Relaxed surfaces of BaZnGa (P-6m2)

Miller indices refer to the conventional cell with roughly a = 4.5 Å, c = 5.0 Å. A slab's termination, or an adsorbate's site, needn't be the most stable one. Unless it was free, the lattice is the bulk crystal's, which may come from another functional.

A (10-11) slab (4 Ba, 4 Ga and 4 Zn atoms, net moment 0.5 μB), relaxed in r2SCAN+rVV10 with the first 6 atoms held:
12
Lattice="4.3742 0 0 2.1871 6.3448 0 0 0 25.9296" pbc="T T F"
Zn 2.187 5.371 10.939
Ba 2.187 1.821 11.445
Ga 4.374 4.617 11.952
Zn 4.374 3.109 13.978
Ba 2.187 5.905 14.484
Ga 2.187 2.355 14.991
Zn 2.187 1.211 8.154
Ba 4.374 4.097 8.403
Ga 4.374 0.483 8.872
Zn 2.187 0.928 17.073
Ba 4.374 3.619 17.615
Ga 4.374 0.093 17.759

A (30-32) slab (10 Ba, 10 Ga and 10 Zn atoms, net moment 1.4 μB), relaxed in r2SCAN+rVV10 with the first 9 atoms held:
30
Lattice="4.3742 0 0 0 17.0458 0 0 0 27.1114" pbc="T T F"
Zn 2.187 10.837 12.425
Ba 0 13.678 12.425
Ga 2.187 16.519 12.425
Zn 0 4.594 13.556
Ba 2.187 7.435 13.556
Ga 0 10.276 13.556
Ba 0 1.192 14.687
Ga 2.187 4.033 14.687
Zn 2.187 15.397 14.687
Zn 2.187 1.385 8.132
Ga 0 0.861 9.03
Ba 2.187 15.204 9.002
Zn 0 12.413 9.286
Ba 0 9.092 10.122
Ga 2.187 11.862 10.151
Zn 2.187 6.24 10.447
Ba 2.187 2.882 11.19
Ga 0 5.746 11.304
Zn 0 16.992 11.294
Ba 2.187 12 15.685
Zn 0 9.129 15.842
Ga 0 14.922 15.929
Zn 2.187 2.992 17.011
Ba 0 5.765 17.022
Ga 2.187 8.674 16.964
Ga 0 2.313 17.816
Zn 0 13.76 18.128
Ba 2.187 16.541 18.222
Ga 2.187 13.024 18.875
Ba 0 10.305 19.081

A (21-33) slab (10 Ba, 10 Ga and 10 Zn atoms, net moment 1.7 μB), relaxed in r2SCAN+rVV10 with the first 12 atoms held:
30
Lattice="6.7112 0 0 -1.4255 11.4849 0 0 0 26.0127" pbc="T T F"
Zn 4.365 9.705 11.183
Ba 1.009 8.455 11.365
Ga 4.365 7.206 11.547
Zn 4.365 2.208 12.277
Ba 1.009 0.958 12.459
Ga 2.939 11.194 12.642
Zn 2.939 6.196 13.371
Ba -0.416 4.946 13.553
Ga 2.939 3.697 13.736
Zn 1.514 10.184 14.465
Ba 4.869 8.934 14.648
Ga 1.514 7.685 14.83
Ba 4.054 7.823 8.059
Zn 0.495 9.125 8.111
Ga 0.754 6.698 8.429
Ba 3.888 0.444 9.159
Zn 0.425 1.629 9.283
Ga -0.983 10.671 9.273
Zn 5.829 5.727 10.062
Ba 2.507 4.434 10.278
Ga 5.785 3.3 10.463
Zn 1.509 2.68 15.592
Ba 4.86 1.422 15.754
Ga 1.616 0.253 15.935
Ga -0.05 4.294 16.704
Zn 0.052 6.748 16.708
Ba 3.292 5.354 16.932
Zn -1.261 10.51 17.498
Ga 5.134 8.09 17.966
Ba 1.86 9.315 17.994

A (22-41) slab (10 Ba, 10 Ga and 10 Zn atoms, net moment 1.8 μB), relaxed in r2SCAN+rVV10 with the first 12 atoms held:
30
Lattice="7.5763 0 0 3.7882 10.412 0 0 0 25.9569" pbc="T T F"
Zn 6.314 7.005 11.107
Ga 8.839 7.005 11.107
Ba 3.788 9.493 11.642
Zn 2.525 1.569 12.177
Ga 5.051 1.569 12.177
Ba 7.576 4.057 12.711
Zn 2.525 6.546 13.246
Ga 5.051 6.546 13.246
Ba 7.576 9.034 13.78
Ga 1.263 1.11 14.315
Zn 6.314 1.11 14.315
Ba 3.788 3.598 14.849
Ba 8.372 4.92 8.264
Ga 5.221 4.052 8.379
Zn 3.234 2.554 8.673
Ga 5.422 6.515 8.783
Zn 3.079 7.184 9.361
Ba 7.593 9.722 9.382
Ga 1.265 1.826 9.98
Zn 6.368 2.309 9.972
Ba 3.72 4.466 11.17
Ga 8.818 6.076 15.332
Zn 6.334 6.152 15.342
Ba 3.864 8.661 15.924
Zn 2.709 0.679 16.296
Ga 5.139 0.555 16.483
Ba 7.53 3.109 17.067
Zn 2.754 5.713 17.252
Ga 5.186 5.823 17.483
Ba 7.796 7.993 18.009

A (11-23) slab (16 Ba, 16 Ga and 16 Zn atoms, net moment 0.3 μB), relaxed in r2SCAN+rVV10 with the first 16 atoms held:
48
Lattice="9.1273 0 0 2.8384 13.786 0 0 0 26.5244" pbc="T T F"
Ga 3.209 4.24 11.922
Zn 2.161 6.538 11.922
Ga 9.192 11.133 11.922
Zn 8.144 13.431 11.922
Ba 5.677 6.753 12.592
Ba 11.66 13.646 12.592
Ga 3.209 0.076 13.262
Zn 2.161 2.374 13.262
Ga 9.192 6.969 13.262
Zn 8.144 9.267 13.262
Ba 5.677 2.59 13.932
Ba 2.532 9.483 13.932
Ga 9.192 2.805 14.603
Zn 8.144 5.103 14.603
Ga 6.048 9.698 14.603
Zn 5 11.996 14.603
Zn 5.428 12.126 8.288
Ba 9.119 12.503 8.643
Ga 6.997 3.232 8.745
Ba 3.196 5.544 8.709
Zn 8.495 1.218 9.259
Ga 6.598 5.634 9.343
Zn 5.413 7.85 9.434
Ga 3.283 12.794 9.415
Ba 2.984 1.305 9.999
Ba 8.939 8.239 10.067
Ga 3.209 8.438 10.469
Zn 2.234 10.755 10.503
Ga 6.35 1.53 10.603
Zn 5.3 3.828 10.652
Ba 5.69 10.899 11.323
Ba 8.964 4.053 11.424
Ba 2.432 5.236 15.112
Ba 8.5 12.187 15.199
Zn 4.995 7.866 15.895
Zn 8.039 0.903 15.998
Ga 6.086 5.589 15.962
Ga 2.833 12.426 16.011
Ba 2.395 1.04 16.486
Ba 8.436 8.016 16.484
Ga 5.804 1.458 17.1
Zn 11.036 10.397 17.097
Ga 2.796 8.058 17.198
Zn 4.856 3.729 17.272
Ba 8.159 3.694 17.814
Ga 4.33 6.175 17.796
Ba 5.121 10.627 17.882
Zn 7.742 13.19 18.229
